Relaxed point defects in CsInSb (C2/m)

Each is one defect in a periodic cell, named by the atoms that it adds and removes. Nearby atoms may have rearranged, and its site needn't be the most stable one. Unless it was free, the lattice is the bulk crystal's, which may come from another functional.

One interstitial Sb atom (Cs16In16Sb17, charge +3), loosely relaxed in r2SCAN+rVV10:
49
Lattice="-12.3053 0 -0.0501 4.9317 -9.3346 -7.7944 -4.9317 -9.3346 7.7944" pbc="T T T"
In 0.238 -9.418 -7.45
Sb -4.852 -9.379 -6.113
Cs -8.316 -9.421 -5.091
Cs -2.091 -7.029 -5.115
Cs -2.154 -11.605 -4.85
Cs 0.941 -4.638 -3.299
Cs -5.232 -7.082 -2.992
Cs 0.941 -9.269 -2.764
Cs -5.271 -11.642 -2.717
Cs 0.863 -14.006 -2.612
Sb -2.663 -4.651 -1.961
Sb -8.563 -6.929 -1.932
Sb -8.562 -2.377 -1.916
Sb -8.701 -16.394 -1.687
Sb -2.566 -13.996 -1.72
Sb -8.693 -11.601 -1.7
Sb -2.516 -9.295 -1.725
In -7.616 -13.99 -0.353
In -7.602 -9.255 -0.385
In -7.581 -4.662 -0.394
In -1.47 -16.339 -0.319
In -1.465 -11.654 -0.328
In -1.982 -6.907 -0.321
In -1.959 -2.43 -0.284
Sb -12.289 -4.666 -0.024
In -10.342 -6.923 0.227
In -10.843 -16.355 0.287
In -4.686 -14.022 0.315
In -10.835 -11.669 0.279
In -4.698 -9.285 0.326
In -4.743 -4.677 0.338
In -10.316 -2.414 0.26
Sb -3.605 -11.618 1.65
Sb -3.607 -16.406 1.666
Sb -9.74 -14.012 1.676
Sb -9.781 -9.29 1.668
Sb -3.741 -6.95 1.861
Sb -9.676 -4.685 1.915
Sb -3.746 -2.42 1.877
Cs -13.173 -14 2.576
Cs -7.031 -11.629 2.654
Cs -13.236 -9.264 2.713
Cs -7.079 -7.038 2.972
Cs -13.262 -4.696 3.269
Cs -10.163 -11.62 4.773
Cs -4.005 -9.397 5.018
Cs -10.202 -7.046 5.099
Sb -7.451 -9.382 6.085
In -12.527 -9.384 7.428

One interstitial Sb atom (Cs16In16Sb17, charge -1), loosely relaxed in r2SCAN+rVV10:
49
Lattice="-12.3053 0 -0.0501 4.9317 -9.3346 -7.7944 -4.9317 -9.3346 7.7944" pbc="T T T"
In 0.387 -9.353 -7.757
Sb -5.516 -9.36 -5.882
Sb -2.819 -9.292 -5.451
Cs -1.832 -12.534 -4.919
Cs -8.752 -9.319 -4.911
Cs -1.832 -6.025 -4.95
Cs 0.483 -9.361 -2.98
Cs -5.182 -7.009 -2.956
Cs -5.224 -11.655 -2.893
Cs 0.953 -14.078 -2.697
Cs 0.968 -4.637 -2.658
Sb -8.795 -11.591 -1.81
Sb -8.743 -7.047 -1.811
Sb -8.689 -16.394 -1.707
Sb -2.547 -14.03 -1.707
Sb -2.551 -4.661 -1.698
Sb -8.654 -2.247 -1.708
Sb -2.699 -9.341 -1.551
In -7.706 -13.947 -0.459
In -1.452 -16.378 -0.375
In -7.678 -4.684 -0.432
In -1.442 -2.28 -0.42
In -1.56 -11.679 -0.272
In -7.678 -9.324 -0.343
In -1.543 -7 -0.278
In -4.743 -13.992 0.194
In -10.928 -11.651 0.246
In -10.897 -7.057 0.24
In -4.72 -4.714 0.237
In -10.869 -2.324 0.241
In -10.88 -16.383 0.269
In -4.767 -9.359 0.452
Sb -3.63 -2.335 1.545
Sb -3.676 -16.348 1.558
Sb -9.842 -13.984 1.598
Sb -9.834 -4.708 1.617
Sb -9.85 -9.355 1.688
Sb -3.706 -11.767 1.799
Sb -3.682 -6.968 1.801
Cs -13.262 -14.086 2.725
Cs -7.15 -11.598 2.715
Cs -13.271 -9.358 2.691
Cs -7.134 -7.049 2.707
Cs -13.253 -4.595 2.704
Cs -10.189 -6.998 4.923
Cs -10.184 -11.693 4.957
Cs -3.929 -9.348 4.975
Sb -7.325 -9.312 5.835
In -12.265 -9.301 7.375

One interstitial Sb atom (Cs16In16Sb17, charge -3), loosely relaxed in r2SCAN+rVV10:
49
Lattice="-12.3053 0 -0.0501 4.9317 -9.3346 -7.7944 -4.9317 -9.3346 7.7944" pbc="T T T"
In 0.255 -9.433 -7.416
Sb -4.906 -9.344 -6.059
Cs -8.382 -9.335 -5.063
Cs -2.131 -6.917 -4.961
Cs -2.058 -11.586 -4.912
Cs 0.999 -4.378 -3.283
Cs -5.24 -6.972 -2.974
Cs -5.38 -11.777 -2.866
Cs 0.876 -13.975 -2.74
Cs 0.827 -8.962 -2.555
Sb -2.824 -9.399 -2.09
Sb -2.947 -4.393 -2.029
Sb -8.55 -6.788 -1.896
Sb -8.775 -11.574 -1.834
Sb -8.71 -16.296 -1.661
Sb -2.535 -13.937 -1.669
Sb -8.742 -2.387 -1.622
Sb -0.645 -5.759 -0.688
In -7.682 -9.197 -0.468
In -7.656 -13.869 -0.351
In -1.497 -11.351 -0.405
In -1.529 -16.31 -0.346
In -1.525 -2.53 -0.316
In -7.562 -4.643 -0.183
In -4.796 -9.272 0.144
In -10.881 -11.528 0.243
In -4.661 -13.896 0.345
In -1.514 -8.198 0.31
In -4.664 -4.739 0.33
In -10.87 -16.326 0.354
In -10.544 -6.833 0.362
In -10.901 -2.488 0.4
Sb -3.592 -11.467 1.639
Sb -3.667 -16.324 1.702
Sb -9.805 -13.909 1.659
Sb -9.69 -9.33 1.713
Sb -3.84 -7.119 1.834
Sb -3.594 -2.418 1.813
Sb -9.619 -4.572 1.994
Cs -13.218 -13.909 2.492
Cs -7.043 -11.565 2.733
Cs -13.232 -4.886 2.816
Cs -7.183 -7.014 2.978
Cs -13.037 -9.463 3.315
Cs -10.346 -11.471 4.884
Cs -4.064 -9.364 5.184
Cs -10.173 -6.967 5.161
Sb -7.503 -9.341 6.132
In -12.603 -9.35 7.538

One interstitial Sb atom (Cs16In16Sb17, charge +2, atomic moments summing to 0.4 μB), loosely relaxed in r2SCAN+rVV10:
49
Lattice="-12.3053 0 -0.0501 4.9317 -9.3346 -7.7944 -4.9317 -9.3346 7.7944" pbc="T T T"
In 0.24 -9.407 -7.459
Sb -4.816 -9.349 -6.05
Cs -8.3 -9.391 -5.052
Cs -2.096 -7.006 -5.077
Cs -2.162 -11.671 -4.931
Cs 0.955 -4.639 -3.287
Cs -5.215 -7.007 -2.912
Cs -5.276 -11.667 -2.758
Cs 0.927 -9.292 -2.795
Cs 0.857 -14.012 -2.633
Sb -8.6 -6.942 -1.888
Sb -2.588 -4.647 -1.884
Sb -8.594 -2.354 -1.866
Sb -2.555 -9.324 -1.787
Sb -8.707 -16.394 -1.68
Sb -2.565 -13.998 -1.728
Sb -8.697 -11.608 -1.71
In -7.623 -13.988 -0.351
In -1.467 -11.643 -0.358
In -7.607 -9.265 -0.382
In -7.614 -4.659 -0.368
In -1.47 -16.336 -0.326
In -1.792 -7.019 -0.301
In -1.794 -2.314 -0.267
Sb -12.295 -4.665 -0.034
In -10.519 -7.038 0.215
In -10.511 -2.306 0.244
In -10.838 -16.365 0.315
In -4.68 -14.021 0.312
In -10.833 -11.669 0.286
In -4.696 -9.293 0.302
In -4.7 -4.68 0.317
Sb -3.596 -11.614 1.639
Sb -3.605 -16.4 1.671
Sb -9.743 -14.01 1.685
Sb -9.735 -9.343 1.701
Sb -3.708 -6.979 1.816
Sb -9.732 -4.692 1.834
Sb -3.71 -2.4 1.841
Cs -13.166 -13.995 2.596
Cs -7.027 -11.659 2.694
Cs -13.219 -9.287 2.748
Cs -7.096 -7 2.895
Cs -13.27 -4.7 3.252
Cs -10.143 -11.668 4.852
Cs -4.03 -9.377 4.992
Cs -10.211 -7.012 5.057
Sb -7.488 -9.33 6.051
In -12.536 -9.379 7.451

One interstitial Sb atom (Cs16In16Sb17, charge -2, atomic moments summing to 0.5 μB), loosely relaxed in r2SCAN+rVV10:
49
Lattice="-12.3053 0 -0.0501 4.9317 -9.3346 -7.7944 -4.9317 -9.3346 7.7944" pbc="T T T"
In 0.25 -9.424 -7.412
Sb -4.886 -9.344 -6.041
Cs -8.379 -9.343 -5.061
Cs -2.138 -6.915 -4.982
Cs -2.076 -11.61 -4.932
Cs 1.027 -4.41 -3.255
Cs -5.291 -6.951 -2.974
Cs -5.37 -11.762 -2.858
Cs 0.864 -13.995 -2.732
Cs 0.819 -9.004 -2.617
Sb -2.81 -9.378 -2.045
Sb -2.897 -4.396 -2.033
Sb -8.776 -11.588 -1.843
Sb -8.61 -6.825 -1.848
Sb -8.704 -16.305 -1.652
Sb -2.533 -13.931 -1.661
Sb -8.731 -2.388 -1.615
Sb -0.695 -5.686 -0.663
In -7.679 -9.236 -0.466
In -7.654 -13.873 -0.353
In -1.505 -11.402 -0.412
In -1.509 -16.305 -0.326
In -1.527 -2.475 -0.302
In -7.559 -4.651 -0.195
In -10.874 -11.541 0.235
In -4.811 -9.283 0.156
In -1.533 -8.123 0.278
In -4.656 -4.743 0.319
In -10.856 -16.326 0.367
In -4.665 -13.901 0.351
In -10.557 -6.859 0.37
In -10.902 -2.46 0.39
Sb -3.597 -11.465 1.637
Sb -3.661 -16.328 1.702
Sb -9.795 -13.9 1.666
Sb -9.687 -9.322 1.701
Sb -3.831 -7.123 1.82
Sb -3.603 -2.424 1.801
Sb -9.652 -4.59 1.951
Cs -13.215 -13.908 2.493
Cs -7.041 -11.556 2.733
Cs -13.245 -4.885 2.828
Cs -7.173 -7.008 2.978
Cs -13.02 -9.464 3.236
Cs -10.296 -11.474 4.92
Cs -4.052 -9.358 5.174
Cs -10.179 -6.951 5.175
Sb -7.491 -9.325 6.143
In -12.595 -9.351 7.539

Cs in place of one In atom (Cs17In15Sb16, charge -2), relaxed in r2SCAN+rVV10:
48
Lattice="-12.3053 0 -0.0501 4.9317 -9.3346 -7.7944 -4.9317 -9.3346 7.7944" pbc="T T T"
In 0.244 -9.352 -7.483
Sb -4.835 -9.36 -6.056
Cs -8.272 -9.35 -5.144
Cs -2.105 -11.66 -4.991
Cs -2.083 -7.011 -5.022
Cs 0.748 -14.272 -2.955
Cs 0.761 -4.411 -2.995
Cs 1.151 -9.349 -2.782
Cs -5.227 -7.054 -2.765
Cs -5.237 -11.592 -2.685
Sb -8.909 -12.106 -2.05
Sb -8.95 -6.568 -2.026
Sb -2.234 -9.298 -1.906
Sb -2.569 -13.981 -1.758
Sb -8.664 -16.352 -1.718
Sb -2.562 -4.658 -1.748
Sb -8.686 -2.277 -1.736
Cs -7.611 -9.334 -0.528
In -7.633 -14.003 -0.358
In -1.354 -11.644 -0.382
In -7.653 -4.636 -0.383
In -1.477 -16.291 -0.334
In -1.365 -6.976 -0.335
In -1.489 -2.334 -0.342
In -10.75 -11.721 0.237
In -4.333 -9.331 0.219
In -10.793 -16.328 0.322
In -4.665 -13.988 0.332
In -10.755 -7.011 0.278
In -4.69 -4.711 0.305
In -10.805 -2.378 0.301
Sb -3.601 -16.35 1.71
Sb -3.443 -11.719 1.726
Sb -9.71 -4.664 1.747
Sb -3.628 -2.355 1.704
Sb -9.714 -14.026 1.762
Sb -3.497 -6.94 1.753
Sb -10.039 -9.38 1.888
Cs -13.156 -13.976 2.703
Cs -7.015 -11.6 2.72
Cs -7.073 -7.079 2.678
Cs -13.144 -4.684 2.684
Cs -13.391 -9.301 2.877
Cs -10.196 -11.683 4.984
Cs -10.191 -6.985 4.964
Cs -4.035 -9.31 5.089
Sb -7.472 -9.309 6.037
In -12.562 -9.319 7.458

Cs in place of one In atom (Cs17In15Sb16, charge -1, atomic moments summing to 0.4 μB), relaxed in r2SCAN+rVV10:
48
Lattice="-12.3053 0 -0.0501 4.9317 -9.3346 -7.7944 -4.9317 -9.3346 7.7944" pbc="T T T"
In 0.23 -9.354 -7.478
Sb -4.847 -9.355 -6.082
Cs -8.271 -9.345 -5.171
Cs -2.133 -11.691 -5.074
Cs -2.114 -6.979 -5.105
Cs 0.808 -14.177 -2.9
Cs 1.128 -9.347 -2.878
Cs -5.244 -7.021 -2.858
Cs 0.815 -4.512 -2.919
Cs -5.223 -11.626 -2.791
Sb -8.841 -11.928 -2.013
Sb -2.215 -9.293 -1.994
Sb -8.863 -6.747 -1.983
Sb -2.56 -13.962 -1.77
Sb -2.571 -4.677 -1.756
Sb -8.697 -16.341 -1.729
Sb -8.727 -2.291 -1.746
In -7.668 -13.959 -0.403
In -1.332 -11.651 -0.394
In -1.346 -6.97 -0.353
In -7.694 -4.676 -0.415
In -1.484 -16.285 -0.345
In -1.5 -2.343 -0.345
Cs -7.34 -9.343 -0.181
In -10.716 -11.636 0.24
In -4.003 -9.332 0.198
In -10.822 -16.323 0.308
In -4.708 -13.998 0.266
In -10.72 -7.085 0.284
In -4.734 -4.701 0.255
In -10.84 -2.376 0.295
Sb -3.616 -16.322 1.685
Sb -9.748 -13.989 1.709
Sb -3.53 -11.719 1.703
Sb -3.577 -6.954 1.73
Sb -9.759 -4.693 1.708
Sb -3.64 -2.379 1.689
Sb -10.041 -9.378 1.957
Cs -13.184 -13.955 2.732
Cs -13.181 -4.699 2.704
Cs -7.104 -6.973 2.842
Cs -7.043 -11.708 2.875
Cs -13.403 -9.295 2.899
Cs -10.235 -11.677 5.01
Cs -10.226 -6.997 5.005
Cs -4.074 -9.316 5.087
Sb -7.495 -9.317 6.058
In -12.583 -9.324 7.442

Cs in place of one Sb atom (Cs17In16Sb15, charge +2), loosely relaxed in r2SCAN+rVV10:
48
Lattice="-12.3053 0 -0.0501 4.9317 -9.3346 -7.7944 -4.9317 -9.3346 7.7944" pbc="T T T"
In 0.185 -9.263 -7.538
Cs -4.884 -9.777 -5.1
Cs -8.407 -9.333 -4.884
Cs -2.03 -6.817 -4.892
Cs -1.955 -11.914 -4.837
Cs 0.936 -4.681 -2.979
Cs 0.925 -13.956 -2.821
Cs 0.868 -9.322 -2.668
Cs -5.256 -6.771 -2.598
Cs -5.173 -12.033 -2.358
Sb -8.636 -16.205 -2.093
Sb -2.626 -9.319 -1.858
Sb -8.657 -11.659 -1.766
Sb -8.701 -6.896 -1.722
Sb -2.493 -4.573 -1.73
Sb -2.415 -14.144 -1.623
Sb -8.738 -2.131 -1.565
In -7.623 -14.057 -0.383
In -1.476 -11.649 -0.382
In -7.644 -9.291 -0.38
In -1.509 -6.97 -0.378
In -1.613 -2.202 -0.356
In -1.361 -16.494 -0.261
In -7.642 -4.54 -0.305
In -7.781 -18.259 -0.234
In -11.04 -2.693 0.011
In -10.518 -16.449 0.164
In -10.806 -11.697 0.251
In -4.719 -9.329 0.275
In -10.866 -7.022 0.27
In -4.654 -4.612 0.337
In -4.612 -14.146 0.383
Sb -3.614 -11.668 1.641
Sb -9.743 -14.073 1.652
Sb -9.77 -9.345 1.667
Sb -3.621 -7.012 1.662
Sb -9.808 -4.61 1.724
Sb -3.644 -2.235 1.701
Sb -3.551 -16.435 1.782
Cs -13.176 -13.986 2.634
Cs -7.069 -11.668 2.711
Cs -13.21 -9.35 2.714
Cs -7.051 -7.002 2.701
Cs -13.289 -4.604 2.653
Cs -10.258 -11.634 4.944
Cs -4.054 -9.307 4.888
Cs -10.133 -6.989 4.884
Sb -7.494 -9.281 5.971

Cs in place of one Sb atom (Cs17In16Sb15, charge +4), relaxed in r2SCAN+rVV10:
48
Lattice="-12.3053 0 -0.0501 4.9317 -9.3346 -7.7944 -4.9317 -9.3346 7.7944" pbc="T T T"
In 0.415 -9.357 -7.533
Cs -4.661 -9.438 -5.749
Cs -1.966 -11.94 -4.852
Cs -8.322 -9.338 -4.867
Cs -2.077 -6.755 -4.928
Cs 0.907 -13.967 -2.895
Cs 0.916 -4.727 -2.93
Cs 0.836 -9.32 -2.762
Cs -5.25 -11.857 -2.568
Cs -5.287 -6.835 -2.603
Sb -2.655 -9.315 -1.897
Sb -2.491 -14.048 -1.668
Sb -8.728 -11.671 -1.734
Sb -8.721 -6.95 -1.719
Sb -2.499 -4.627 -1.738
Sb -8.699 -2.274 -1.465
Sb -8.714 -16.364 -1.406
In -1.525 -11.595 -0.382
In -1.509 -7.024 -0.383
In -1.591 -2.274 -0.371
In -1.598 -16.402 -0.286
In -7.579 -13.922 -0.268
In -7.657 -9.31 -0.347
In -7.571 -4.687 -0.266
In -11.086 -2.827 0.096
In -11.088 -15.906 0.182
In -10.908 -11.57 0.234
In -4.724 -9.339 0.271
In -10.886 -7.095 0.251
In -4.633 -14.023 0.381
In -4.614 -4.674 0.35
Sb -9.803 -13.937 1.679
Sb -3.602 -11.628 1.687
Sb -9.761 -9.344 1.72
Sb -3.586 -7.05 1.686
Sb -9.775 -4.697 1.718
Sb -3.571 -2.309 1.733
Sb -3.638 -16.398 1.767
Cs -13.238 -13.915 2.741
Cs -13.193 -9.342 2.743
Cs -7.023 -11.602 2.774
Cs -7.019 -7.054 2.753
Cs -13.234 -4.759 2.782
Cs -10.198 -11.756 4.903
Cs -10.201 -6.897 4.904
Cs -3.959 -9.321 4.976
Sb -7.431 -9.313 5.963
In -12.145 -9.316 7.02

Cs in place of one Sb atom (Cs17In16Sb15, charge -2), relaxed in r2SCAN+rVV10:
48
Lattice="-12.3053 0 -0.0501 4.9317 -9.3346 -7.7944 -4.9317 -9.3346 7.7944" pbc="T T T"
In 0.234 -9.315 -7.688
Cs -8.329 -9.276 -5.168
Cs -2.197 -11.717 -5.148
Cs -1.875 -6.691 -4.816
Cs -4.774 -8.906 -4.706
Cs 0.893 -14.069 -2.826
Cs -5.321 -11.945 -2.763
Cs 0.916 -9.375 -2.767
Cs 1.004 -4.49 -2.572
Cs -5.234 -6.664 -2.175
Sb -2.591 -14.008 -1.868
Sb -8.721 -11.729 -1.776
Sb -2.562 -9.387 -1.797
Sb -8.694 -7.003 -1.802
Sb -2.498 -4.545 -1.667
Sb -8.671 -2.132 -1.612
In -1.399 -16.359 -0.51
In -7.685 -14.16 -0.428
In -1.492 -11.769 -0.38
In -7.67 -9.374 -0.405
In -1.483 -6.99 -0.396
In -7.719 -4.563 -0.326
In -1.352 -2.18 -0.32
In -7.719 -18.419 -0.018
In -10.754 -16.76 0.139
In -4.679 -14.146 0.229
In -10.828 -11.846 0.302
In -4.712 -9.435 0.276
In -10.846 -7.073 0.273
In -4.644 -4.5 0.434
In -10.724 -1.97 0.619
Sb -9.82 -14.27 1.631
Sb -9.815 -9.449 1.633
Sb -3.635 -7.047 1.632
Sb -9.858 -4.756 1.643
Sb -3.539 -16.364 1.661
Sb -3.656 -11.764 1.659
Sb -3.596 -2.209 1.773
Cs -13.265 -4.613 2.63
Cs -13.22 -14.026 2.741
Cs -7.13 -11.776 2.676
Cs -13.235 -9.386 2.671
Cs -7.082 -7.036 2.679
Cs -4.001 -9.398 4.886
Cs -10.141 -7.113 4.855
Cs -10.217 -11.665 4.965
Sb -7.42 -9.361 5.829
Sb -13.58 -7.042 5.795

Cs in place of one Sb atom (Cs17In16Sb15, charge +1, atomic moments summing to 0.4 μB), loosely relaxed in r2SCAN+rVV10:
48
Lattice="-12.3053 0 -0.0501 4.9317 -9.3346 -7.7944 -4.9317 -9.3346 7.7944" pbc="T T T"
In 0.228 -9.261 -7.601
Cs -4.768 -9.795 -5.03
Cs -8.359 -9.343 -5.002
Cs -2.052 -6.824 -4.926
Cs -1.903 -11.942 -4.838
Cs 0.905 -4.652 -2.956
Cs 0.932 -14.01 -2.742
Cs 0.894 -9.315 -2.714
Cs -5.29 -6.788 -2.629
Cs -5.209 -12.031 -2.336
Sb -8.636 -16.263 -2.01
Sb -8.672 -11.652 -1.769
Sb -2.607 -9.312 -1.847
Sb -2.537 -4.597 -1.769
Sb -8.722 -6.882 -1.739
Sb -2.465 -14.112 -1.645
Sb -8.723 -2.131 -1.56
In -7.65 -14.068 -0.368
In -1.486 -11.654 -0.381
In -7.661 -9.276 -0.393
In -1.513 -6.959 -0.387
In -1.602 -2.225 -0.423
In -1.34 -16.441 -0.288
In -7.66 -4.538 -0.303
In -7.716 -18.325 -0.151
In -11.042 -2.589 0.037
In -10.571 -16.561 0.243
In -10.823 -11.69 0.254
In -4.724 -9.316 0.269
In -10.87 -6.982 0.274
In -4.665 -4.613 0.321
In -4.626 -14.153 0.395
Sb -9.786 -14.071 1.641
Sb -3.632 -11.654 1.643
Sb -9.785 -9.328 1.655
Sb -3.623 -7.004 1.661
Sb -9.814 -4.589 1.731
Sb -3.608 -2.249 1.663
Sb -3.543 -16.428 1.787
Cs -13.196 -13.972 2.658
Cs -7.1 -11.67 2.694
Cs -13.213 -9.337 2.716
Cs -7.054 -6.995 2.701
Cs -13.288 -4.62 2.683
Cs -4.008 -9.309 4.914
Cs -10.14 -7.002 4.894
Cs -10.249 -11.609 4.961
Sb -7.434 -9.271 5.918

Cs in place of one Sb atom (Cs17In16Sb15, charge +3, atomic moments summing to 0.3 μB), relaxed in r2SCAN+rVV10:
48
Lattice="-12.3053 0 -0.0501 4.9317 -9.3346 -7.7944 -4.9317 -9.3346 7.7944" pbc="T T T"
In 0.352 -9.367 -7.435
Cs -4.63 -9.426 -5.823
Cs -1.948 -11.9 -4.863
Cs -8.318 -9.354 -4.887
Cs -2.054 -6.793 -4.942
Cs 0.908 -4.716 -2.958
Cs 0.893 -13.963 -2.914
Cs 0.845 -9.319 -2.742
Cs -5.252 -11.854 -2.58
Cs -5.289 -6.843 -2.62
Sb -2.644 -9.314 -1.879
Sb -2.485 -14.049 -1.655
Sb -8.721 -11.679 -1.738
Sb -8.724 -6.938 -1.728
Sb -2.51 -4.623 -1.735
Sb -8.747 -16.352 -1.559
Sb -8.746 -2.285 -1.58
In -1.515 -11.601 -0.364
In -7.661 -9.305 -0.361
In -1.507 -7.011 -0.371
In -1.566 -16.399 -0.266
In -7.618 -13.966 -0.285
In -7.611 -4.645 -0.281
In -1.574 -2.288 -0.346
In -11.04 -15.89 0.136
In -11.049 -2.845 0.083
In -10.885 -11.598 0.251
In -4.723 -9.341 0.272
In -10.871 -7.062 0.261
In -4.641 -4.675 0.343
In -4.653 -14.026 0.378
Sb -9.787 -13.951 1.729
Sb -3.606 -11.629 1.693
Sb -9.758 -9.334 1.709
Sb -3.597 -7.048 1.686
Sb -3.615 -16.379 1.782
Sb -9.757 -4.691 1.768
Sb -3.559 -2.348 1.755
Cs -13.237 -13.918 2.757
Cs -7.033 -11.597 2.777
Cs -13.18 -9.322 2.823
Cs -7.024 -7.057 2.774
Cs -13.211 -4.768 2.8
Cs -10.206 -11.717 4.917
Cs -10.193 -6.928 4.937
Cs -4.006 -9.318 4.969
Sb -7.46 -9.32 6.031
In -12.13 -9.317 6.981

Cs in place of one Sb atom (Cs17In16Sb15, charge -1, atomic moments summing to 0.4 μB), relaxed in r2SCAN+rVV10:
48
Lattice="-12.3053 0 -0.0501 4.9317 -9.3346 -7.7944 -4.9317 -9.3346 7.7944" pbc="T T T"
In 0.219 -9.273 -7.626
Cs -2.225 -11.694 -5.167
Cs -8.339 -9.339 -5.091
Cs -4.767 -8.891 -4.756
Cs -1.843 -6.674 -4.806
Cs 0.881 -14.011 -2.884
Cs -5.284 -11.969 -2.76
Cs 0.903 -9.372 -2.754
Cs 1.003 -4.49 -2.556
Cs -5.245 -6.689 -2.182
Sb -2.533 -14.051 -1.833
Sb -8.708 -11.727 -1.782
Sb -2.576 -9.394 -1.801
Sb -8.703 -7.005 -1.785
Sb -2.514 -4.564 -1.658
Sb -8.69 -2.137 -1.578
In -1.411 -16.409 -0.469
In -7.666 -14.148 -0.444
In -1.483 -11.758 -0.375
In -7.664 -9.377 -0.398
In -1.488 -7.004 -0.385
In -7.721 -4.58 -0.311
In -1.383 -2.205 -0.312
In -7.764 -18.349 -0.135
In -10.676 -16.642 0.053
In -4.657 -14.145 0.232
In -10.822 -11.833 0.283
In -4.716 -9.439 0.281
In -10.853 -7.093 0.279
In -4.66 -4.534 0.433
In -10.752 -2.035 0.643
Sb -9.787 -14.258 1.627
Sb -9.801 -9.455 1.647
Sb -3.641 -7.059 1.641
Sb -3.507 -16.369 1.68
Sb -3.648 -11.769 1.657
Sb -9.857 -4.78 1.66
Sb -3.636 -2.202 1.738
Cs -13.274 -4.592 2.599
Cs -7.122 -11.781 2.676
Cs -13.23 -9.401 2.68
Cs -7.07 -7.046 2.682
Cs -13.204 -14.013 2.77
Cs -10.137 -7.095 4.846
Cs -4.033 -9.417 4.89
Cs -10.216 -11.68 4.983
Sb -13.578 -6.97 5.686
Sb -7.461 -9.354 5.883

In in place of one Cs atom (Cs15In17Sb16, charge -2), loosely relaxed in r2SCAN+rVV10:
48
Lattice="-12.3053 0 -0.0501 4.9317 -9.3346 -7.7944 -4.9317 -9.3346 7.7944" pbc="T T T"
In 0.254 -9.362 -7.673
Sb 1.528 -7.253 -5.987
Sb -5.584 -9.352 -5.805
Cs -2.213 -11.588 -5.056
Cs -2.139 -7.086 -5.114
In -8.533 -9.49 -4.968
Cs 0.928 -14.008 -2.787
Cs 0.888 -9.253 -2.752
Cs -5.262 -6.968 -2.843
Cs 0.906 -4.644 -2.841
Cs -5.222 -11.686 -2.731
Sb -8.646 -11.574 -1.898
Sb -2.526 -14.016 -1.757
Sb -2.532 -9.293 -1.752
Sb -2.546 -4.648 -1.766
Sb -8.647 -16.37 -1.745
Sb -8.694 -6.937 -1.733
Sb -8.652 -2.281 -1.733
In -1.418 -16.397 -0.401
In -7.579 -13.995 -0.416
In -1.467 -11.667 -0.378
In -7.612 -9.284 -0.39
In -1.473 -2.259 -0.365
In -1.468 -6.947 -0.333
In -7.621 -4.602 -0.328
In -10.858 -16.375 0.249
In -10.804 -11.661 0.196
In -4.644 -9.34 0.315
In -10.82 -6.976 0.312
In -4.643 -4.609 0.349
In -10.889 -2.346 0.259
In -4.588 -14.175 0.395
Sb -9.762 -13.998 1.622
Sb -3.557 -11.691 1.706
Sb -9.743 -9.359 1.666
Sb -3.581 -6.999 1.726
Sb -9.767 -4.665 1.739
Sb -3.589 -2.252 1.756
Cs -13.166 -14.095 2.719
Cs -7.016 -11.71 2.7
Cs -13.159 -9.324 2.726
Cs -7.032 -6.983 2.732
Cs -13.215 -4.568 2.74
Cs -10.144 -11.658 4.95
Cs -10.146 -7.044 4.947
Cs -3.882 -9.339 4.964
Sb -7.31 -9.337 5.847
In -12.659 -9.324 7.742

In in place of one Sb atom (Cs16In17Sb15, charge +2), relaxed in r2SCAN+rVV10:
48
Lattice="-12.3053 0 -0.0501 4.9317 -9.3346 -7.7944 -4.9317 -9.3346 7.7944" pbc="T T T"
In 0.445 -9.328 -7.477
In -4.732 -9.524 -6.566
Cs -2.146 -11.752 -5.03
Cs -8.211 -9.389 -5.017
Cs -2.105 -6.947 -4.973
Cs 0.893 -13.962 -2.852
Cs -5.228 -11.781 -2.801
Cs 0.883 -9.333 -2.847
Cs -5.301 -6.991 -2.832
Cs 0.9 -4.569 -2.808
Sb -8.692 -11.655 -1.78
Sb -2.59 -9.351 -1.821
Sb -8.743 -6.931 -1.81
Sb -2.605 -4.668 -1.814
Sb -8.676 -16.32 -1.729
Sb -2.491 -14.03 -1.698
Sb -8.749 -2.094 -1.383
In -7.608 -13.982 -0.358
In -1.504 -11.641 -0.355
In -7.656 -9.28 -0.399
In -1.515 -6.997 -0.415
In -1.507 -16.383 -0.304
In -7.671 -4.638 -0.313
In -1.555 -2.406 -0.341
In -10.844 -16.242 0.247
In -10.851 -11.622 0.222
In -10.893 -7.046 0.216
In -4.639 -14.019 0.332
In -4.711 -9.339 0.252
In -4.718 -4.69 0.274
In -11.073 -2.543 0.44
Sb -9.785 -13.993 1.632
Sb -9.788 -9.333 1.643
Sb -3.623 -7.018 1.645
Sb -3.615 -11.646 1.696
Sb -9.813 -4.786 1.719
Sb -3.631 -2.371 1.718
Sb -3.568 -16.345 1.78
Cs -13.21 -13.941 2.735
Cs -7.083 -11.641 2.73
Cs -13.215 -9.292 2.718
Cs -7.04 -7.04 2.756
Cs -13.251 -4.76 2.77
Cs -4.005 -9.309 4.929
Cs -10.254 -11.64 4.964
Cs -10.136 -7.009 4.952
Sb -7.396 -9.359 6.025
In -12.222 -9.123 7.486
